Relaxed structures from a DFT study of BH3 adsorbed on Co(0001)

They can include metastable forms and reference structures, such as a clean host or a free molecule. Learned potentials proposed many of the starting structures, and made any amorphous part.

A slab (BCo64H3, net moment 103.5 μB), relaxed in rev-vdW-DF2 with the first 32 atoms held:
68
Lattice="9.913 0 0 -4.9565 8.5849 0 0 0 20" pbc="T T F"
Co 0 1.431 6
Co 2.478 1.431 6
Co 4.957 1.431 6
Co 7.435 1.431 6
Co -1.239 3.577 6
Co 1.239 3.577 6
Co 3.717 3.577 6
Co 6.196 3.577 6
Co -2.478 5.723 6
Co 0 5.723 6
Co 2.478 5.723 6
Co 4.957 5.723 6
Co -3.717 7.87 6
Co -1.239 7.87 6
Co 1.239 7.87 6
Co 3.717 7.87 6
Co 1.239 0.715 8.001
Co 3.717 0.715 8.001
Co 6.196 0.715 8.001
Co 8.674 0.715 8.001
Co 0 2.862 8.001
Co 2.478 2.862 8.001
Co 4.957 2.862 8.001
Co 7.435 2.862 8.001
Co -1.239 5.008 8.001
Co 1.239 5.008 8.001
Co 3.717 5.008 8.001
Co 6.196 5.008 8.001
Co -2.478 7.154 8.001
Co 0 7.154 8.001
Co 2.478 7.154 8.001
Co 4.957 7.154 8.001
Co 0.008 1.425 10.034
Co 2.486 1.426 10.034
Co 4.964 1.425 10.037
Co 7.443 1.426 10.037
Co -1.231 3.573 10.034
Co 1.248 3.573 10.034
Co 3.727 3.581 10.04
Co 6.202 3.579 10.038
Co -2.477 5.717 10.038
Co 0.009 5.719 10.037
Co 2.494 5.717 10.042
Co -3.716 7.859 10.04
Co -1.23 7.866 10.037
Co 1.246 7.865 10.038
Co 3.731 7.86 10.042
Co 4.964 5.719 10.069
Co 1.249 0.725 11.969
Co 3.721 0.713 11.976
Co 6.202 0.713 11.978
Co 8.674 0.725 11.972
Co 2.475 2.848 11.969
Co 4.962 2.833 11.96
Co 7.448 2.848 11.971
Co 0.006 2.858 11.974
Co -1.221 5.003 11.972
Co 1.23 5.002 11.972
Co 3.673 4.976 12.039
Co 6.25 4.977 12.034
Co 0.005 7.15 11.978
Co -2.451 7.163 11.961
Co 2.461 7.164 11.962
Co 4.962 7.208 12.039
B 4.96 5.721 13.434
H 3.898 5.103 13.79
H 6.026 5.106 13.784
H 4.964 6.949 13.791

A slab (BCo64H3, net moment 103.5 μB), relaxed in rev-vdW-DF2 with the first 32 atoms held:
68
Lattice="9.913 0 0 -4.9565 8.5849 0 0 0 20" pbc="T T F"
Co 0 1.431 6
Co 2.478 1.431 6
Co 4.957 1.431 6
Co 7.435 1.431 6
Co -1.239 3.577 6
Co 1.239 3.577 6
Co 3.717 3.577 6
Co 6.196 3.577 6
Co -2.478 5.723 6
Co 0 5.723 6
Co 2.478 5.723 6
Co 4.957 5.723 6
Co -3.717 7.87 6
Co -1.239 7.87 6
Co 1.239 7.87 6
Co 3.717 7.87 6
Co 1.239 0.715 8.001
Co 3.717 0.715 8.001
Co 6.196 0.715 8.001
Co 8.674 0.715 8.001
Co 0 2.862 8.001
Co 2.478 2.862 8.001
Co 4.957 2.862 8.001
Co 7.435 2.862 8.001
Co -1.239 5.008 8.001
Co 1.239 5.008 8.001
Co 3.717 5.008 8.001
Co 6.196 5.008 8.001
Co -2.478 7.154 8.001
Co 0 7.154 8.001
Co 2.478 7.154 8.001
Co 4.957 7.154 8.001
Co 2.48 1.425 10.038
Co 4.965 1.427 10.037
Co 7.449 1.425 10.042
Co -1.226 3.568 10.042
Co 1.241 3.567 10.04
Co 3.726 3.574 10.037
Co 6.202 3.573 10.039
Co -2.471 5.719 10.037
Co 0.007 5.718 10.035
Co 2.485 5.72 10.035
Co 4.964 5.718 10.037
Co -3.711 7.872 10.038
Co -1.232 7.866 10.035
Co 1.247 7.866 10.035
Co 3.727 7.874 10.04
Co 0.007 1.427 10.069
Co 1.293 0.685 12.033
Co 3.736 0.711 11.972
Co 6.186 0.711 11.973
Co 8.629 0.684 12.038
Co 0.005 2.917 12.038
Co 2.505 2.872 11.961
Co 4.961 2.858 11.978
Co 7.417 2.873 11.963
Co -1.239 5.019 11.973
Co 1.249 5.018 11.97
Co 3.721 5.006 11.976
Co 6.201 5.007 11.978
Co -2.465 7.142 11.972
Co 2.475 7.142 11.97
Co 4.962 7.127 11.961
Co 0.006 7.152 11.975
B 0.003 1.43 13.43
H 1.068 0.815 13.781
H 8.854 0.812 13.787
H 0.007 2.658 13.786

A slab (BCo64H3, net moment 103.5 μB), relaxed in rev-vdW-DF2 with the first 32 atoms held:
68
Lattice="9.913 0 0 -4.9565 8.5849 0 0 0 20" pbc="T T F"
Co 0 1.431 6
Co 2.478 1.431 6
Co 4.957 1.431 6
Co 7.435 1.431 6
Co -1.239 3.577 6
Co 1.239 3.577 6
Co 3.717 3.577 6
Co 6.196 3.577 6
Co -2.478 5.723 6
Co 0 5.723 6
Co 2.478 5.723 6
Co 4.957 5.723 6
Co -3.717 7.87 6
Co -1.239 7.87 6
Co 1.239 7.87 6
Co 3.717 7.87 6
Co 1.239 0.715 8.001
Co 3.717 0.715 8.001
Co 6.196 0.715 8.001
Co 8.674 0.715 8.001
Co 0 2.862 8.001
Co 2.478 2.862 8.001
Co 4.957 2.862 8.001
Co 7.435 2.862 8.001
Co -1.239 5.008 8.001
Co 1.239 5.008 8.001
Co 3.717 5.008 8.001
Co 6.196 5.008 8.001
Co -2.478 7.154 8.001
Co 0 7.154 8.001
Co 2.478 7.154 8.001
Co 4.957 7.154 8.001
Co 0.01 1.425 10.037
Co 2.486 1.425 10.038
Co 4.963 1.425 10.034
Co 7.444 1.425 10.032
Co -1.23 3.572 10.032
Co 1.248 3.577 10.034
Co 3.725 3.571 10.032
Co 6.204 3.572 10.036
Co -2.47 5.72 10.034
Co 4.966 5.72 10.032
Co -3.708 7.866 10.038
Co -1.227 7.863 10.036
Co 3.722 7.862 10.034
Co 0.016 5.723 10.063
Co 2.48 5.723 10.063
Co 1.248 7.856 10.063
Co 1.246 0.712 11.978
Co 3.719 0.723 11.971
Co 6.201 0.744 11.967
Co 8.685 0.723 11.968
Co 0 2.849 11.968
Co 2.492 2.848 11.971
Co 4.964 2.859 11.974
Co 7.44 2.859 11.973
Co -1.26 4.988 11.967
Co 1.244 4.963 12.039
Co 3.751 4.989 11.966
Co 6.202 5.003 11.974
Co -2.484 7.149 11.971
Co -0.031 7.171 12.037
Co 2.518 7.175 12.038
Co 4.975 7.15 11.971
B 1.25 6.433 13.459
H 1.252 5.206 13.806
H 0.181 7.043 13.799
H 2.308 7.056 13.805
